Relaxed surfaces of Zr3CdN (Pm-3m)

Miller indices refer to the conventional cell with roughly a = 4.5 Å. A slab's termination, or an adsorbate's site, needn't be the most stable one. Unless it was free, the lattice is the bulk crystal's, which may come from another functional.

A (100) slab (3 Cd, 3 N and 9 Zr atoms), relaxed in r2SCAN with the first 5 atoms held:
15
Lattice="4.4977 0 0 0 4.4977 0 0 0 26.2442" pbc="T T F"
Cd 0 0 11.998
Zr 2.249 2.249 11.998
Zr 2.249 0 14.247
Zr 0 2.249 14.247
N 2.249 2.249 14.247
Zr 2.249 2.249 7.61
Cd 0 0 7.657
Zr 2.249 0 9.728
Zr 0 2.249 9.728
N 2.249 2.249 9.789
Cd 0 0 16.512
Zr 2.249 2.249 16.498
Zr 2.249 0 18.677
Zr 0 2.249 18.677
N 2.249 2.249 18.894

A (111) slab (12 Cd, 12 N and 36 Zr atoms), relaxed in r2SCAN:
60
Lattice="6.3607 0 0 0 11.017 0 0 0 30.5804" pbc="T T F"
N 0 11.012 7.91
Zr 1.624 0.959 8.692
Zr 4.737 0.959 8.692
Zr 0 9.127 8.696
Zr 3.18 3.65 8.786
Cd 0 3.69 8.838
Zr 1.535 6.441 8.759
Zr 4.826 6.441 8.759
Cd 3.18 9.16 8.845
N 3.18 1.86 10.064
N 0 7.323 10.086
Cd 0 0.005 11.366
Zr 3.18 0.019 11.368
Zr 1.604 2.748 11.413
Zr 4.757 2.748 11.413
Zr 0 5.519 11.432
Cd 3.18 5.511 11.35
Zr 1.574 8.251 11.401
Zr 4.787 8.251 11.401
N 0 3.663 12.712
N 3.18 9.192 12.679
Zr 0 1.832 13.994
Cd 3.18 1.833 13.998
Zr 1.594 4.595 13.992
Zr 4.767 4.595 13.992
Cd 0 7.347 14.011
Zr 3.18 7.347 13.981
Zr 1.588 10.101 13.976
Zr 4.773 10.101 13.976
N 3.18 5.517 15.291
N 0 11.008 15.289
Zr 1.586 0.913 16.588
Zr 4.774 0.913 16.588
Cd 0 3.675 16.583
Zr 3.18 3.677 16.586
Zr 1.592 6.424 16.604
Zr 4.768 6.424 16.604
Zr 0 9.179 16.6
Cd 3.18 9.178 16.569
N 3.18 1.845 17.868
N 0 7.334 17.901
Zr 3.18 11.007 19.149
Zr 1.576 2.76 19.168
Zr 4.784 2.76 19.168
Zr 0 5.489 19.212
Cd 3.18 5.504 19.214
Zr 1.606 8.275 19.179
Zr 4.754 8.275 19.179
Cd 0 11.014 19.23
N 0 3.648 20.517
N 3.18 9.203 20.494
Cd 3.18 1.818 21.742
Cd 0 7.366 21.735
Zr 0 1.859 21.794
Zr 1.646 10.085 21.821
Zr 4.715 10.085 21.821
Zr 1.556 4.55 21.888
Zr 4.804 4.55 21.888
Zr 3.18 7.398 21.884
N 3.18 5.514 22.67

A (110) slab (10 Cd, 10 N and 30 Zr atoms), relaxed in r2SCAN:
50
Lattice="6.3607 0 0 0 8.9954 0 0 0 30.9017" pbc="T T F"
Zr 1.687 6.747 7.648
Zr 4.673 6.747 7.648
Zr 3.18 0.11 8.981
Zr 3.18 4.387 8.981
Cd 0 4.57 9.107
Cd 0 8.923 9.107
N 3.18 2.249 9.173
N 3.18 6.747 9.165
Zr 1.549 2.249 10.607
Zr 4.811 2.249 10.607
Zr 1.612 6.747 10.716
Zr 4.749 6.747 10.716
Cd 3.18 0.025 12.244
N 0 2.249 12.245
Cd 3.18 4.473 12.244
Zr 0 0.011 12.296
Zr 0 4.486 12.296
N 0 6.747 12.284
Zr 1.582 2.249 13.86
Zr 4.778 2.249 13.86
Zr 1.596 6.747 13.861
Zr 4.765 6.747 13.861
N 3.18 2.249 15.44
Cd 0 0 15.451
Zr 3.18 0 15.451
Cd 0 4.498 15.451
Zr 3.18 4.498 15.451
N 3.18 6.747 15.461
Zr 1.596 2.249 17.041
Zr 4.765 2.249 17.041
Zr 1.582 6.747 17.041
Zr 4.778 6.747 17.041
N 0 2.249 18.618
Zr 0 4.509 18.605
Zr 0 8.984 18.605
Cd 3.18 4.523 18.657
N 0 6.747 18.657
Cd 3.18 8.97 18.657
Zr 1.612 2.249 20.186
Zr 4.749 2.249 20.186
Zr 1.549 6.747 20.295
Zr 4.811 6.747 20.295
N 3.18 2.249 21.737
N 3.18 6.747 21.728
Cd 0 0.073 21.795
Cd 0 4.425 21.795
Zr 3.18 4.608 21.921
Zr 3.18 8.885 21.921
Zr 1.687 2.249 23.254
Zr 4.673 2.249 23.254

A (211) slab (6 Cd, 6 N and 18 Zr atoms), relaxed in r2SCAN with the first 10 atoms held:
30
Lattice="6.3607 0 0 0 7.7902 0 0 0 25.0989" pbc="T T F"
N 0 1.298 11.172
Cd 0 5.193 11.172
Zr 3.18 5.193 11.172
Zr 1.59 0 12.09
Zr 4.771 0 12.09
Zr 0 2.597 13.009
Cd 3.18 2.597 13.009
N 3.18 6.492 13.009
Zr 1.59 5.193 13.927
Zr 4.771 5.193 13.927
Zr 3.18 2.595 7.675
Cd 0 2.777 7.669
N 0 6.376 7.893
Zr 1.631 5.231 8.325
Zr 4.729 5.231 8.325
Zr 0 0.103 9.241
N 3.18 3.93 9.332
Cd 3.18 7.786 9.382
Zr 1.601 2.615 10.283
Zr 4.759 2.615 10.283
Zr 3.18 0.102 14.744
Cd 0 7.771 14.765
N 0 3.906 14.902
Zr 1.614 2.544 15.845
Zr 4.747 2.544 15.845
Cd 3.18 5.156 16.595
N 3.18 1.257 16.775
Zr 0 4.907 16.844
Zr 1.594 7.602 17.278
Zr 4.767 7.602 17.278
